Relaxed crystal structures

Sr3Cu2Si3 (Amm2), relaxed in PBEsol:
{"group": "Amm2", "cell": {"a": 4.44, "b": 12.257, "c": 7.326}, "sites": [["Sr", "2a", 0, 0, 0.64], ["Sr", "4d", 0, 0.3375, 0.6443], ["Si", "2b", 0.5, 0, 0.3151], ["Si", "4e", 0.5, 0.164, 0.4888], ["Cu", "4e", 0.5, 0.1869, 0.798]]}
